Relaxed surfaces of P2Zr4Te4Ga (P2/m)

Miller indices refer to the conventional cell with roughly a = 6.6 Å, b = 3.8 Å, c = 10.7 Å, beta = 90.4°. A slab's termination, or an adsorbate's site, needn't be the most stable one. Unless it was free, the lattice is the bulk crystal's, which may come from another functional.

A (102) slab (2 Ga, 4 P, 8 Te and 8 Zr atoms), relaxed in RPBE with the first 11 atoms held:
22
Lattice="3.9069 0 0 0 17.5114 0 0 0 24.6985" pbc="T T F"
Zr 0 16.648 10.421
P 1.953 14.907 10.771
Zr 0 13.166 11.121
Te 0 3.852 11.785
Te 1.953 11.069 11.922
Zr 1.953 1.761 12.533
P 0 0 12.914
Ga 0 8.756 12.914
Zr 1.953 15.75 13.294
Te 1.953 6.443 13.905
Te 0 13.659 14.042
Te 0 16.027 7.429
Zr 1.953 14.079 8.407
P 0 12.275 8.547
Zr 1.953 10.6 9.2
Te 0 8.473 9.525
Te 1.953 1.225 9.652
Zr 0 4.349 14.458
P 1.953 2.696 15.148
Zr 0 0.942 15.239
Te 1.953 16.556 16.44
Ga 0 14.336 16.874

A (102) slab (2 Ga, 4 P, 8 Te and 8 Zr atoms), relaxed in RPBE with the first 11 atoms held:
22
Lattice="3.9069 0 0 0 17.5114 0 0 0 24.6985" pbc="T T F"
Ga 0 14.336 6.575
Te 1.953 16.556 7.009
Zr 0 0.942 8.21
P 1.953 2.696 8.3
Zr 0 4.349 8.99
Te 0 13.659 9.406
Te 1.953 6.443 9.543
Zr 1.953 15.75 10.154
P 0 0 10.535
Ga 0 8.756 10.535
Zr 1.953 1.761 10.915
Te 1.953 11.131 11.205
Te 0 3.819 11.746
Zr 0 13.199 12.223
P 1.953 14.933 12.587
Zr 0 16.667 13.041
Te 0 8.454 13.625
Te 1.953 1.219 13.816
Zr 1.953 10.594 13.931
P 0 12.204 14.736
Zr 1.953 14.013 14.922
Te 0 15.919 15.987

A (102) slab with O added as an adsorbate (4 Ga, 1 O, 8 P, 16 Te and 16 Zr atoms), relaxed in RPBE with the first 22 atoms held:
45
Lattice="7.8138 0 0 0 17.5114 0 0 0 24.6985" pbc="T T F"
Ga 0 14.336 6.575
Ga 3.907 14.336 6.575
Te 1.953 16.556 7.009
Te 5.86 16.556 7.009
Zr 0 0.942 8.21
Zr 3.907 0.942 8.21
P 1.953 2.696 8.3
P 5.86 2.696 8.3
Zr 0 4.349 8.99
Zr 3.907 4.349 8.99
Te 0 13.659 9.406
Te 3.907 13.659 9.406
Te 1.953 6.443 9.543
Te 5.86 6.443 9.543
Zr 1.953 15.75 10.154
Zr 5.86 15.75 10.154
P 0 0 10.535
P 3.907 0 10.535
Ga 0 8.756 10.535
Ga 3.907 8.756 10.535
Zr 1.953 1.761 10.915
Zr 5.86 1.761 10.915
Te 1.953 11.128 11.209
Te 5.86 11.135 11.185
Te -0.001 3.817 11.744
Te 3.908 3.817 11.744
Zr 0.028 13.214 12.231
Zr 3.879 13.214 12.231
P 5.86 14.924 12.602
P 1.953 14.931 12.688
Zr 3.93 16.681 13.038
Zr 7.79 16.681 13.038
Te 0.004 8.402 13.582
Te 3.903 8.402 13.582
Te 1.953 1.228 13.811
Te 5.86 1.238 13.825
Zr 1.953 10.536 13.919
Zr 5.86 10.525 13.899
P 3.933 12.15 14.693
P 7.787 12.15 14.693
Zr 5.86 14.008 14.946
Zr 1.953 13.739 15.793
Te 3.953 15.963 15.961
Te 7.768 15.963 15.961
O 1.953 13.131 17.443
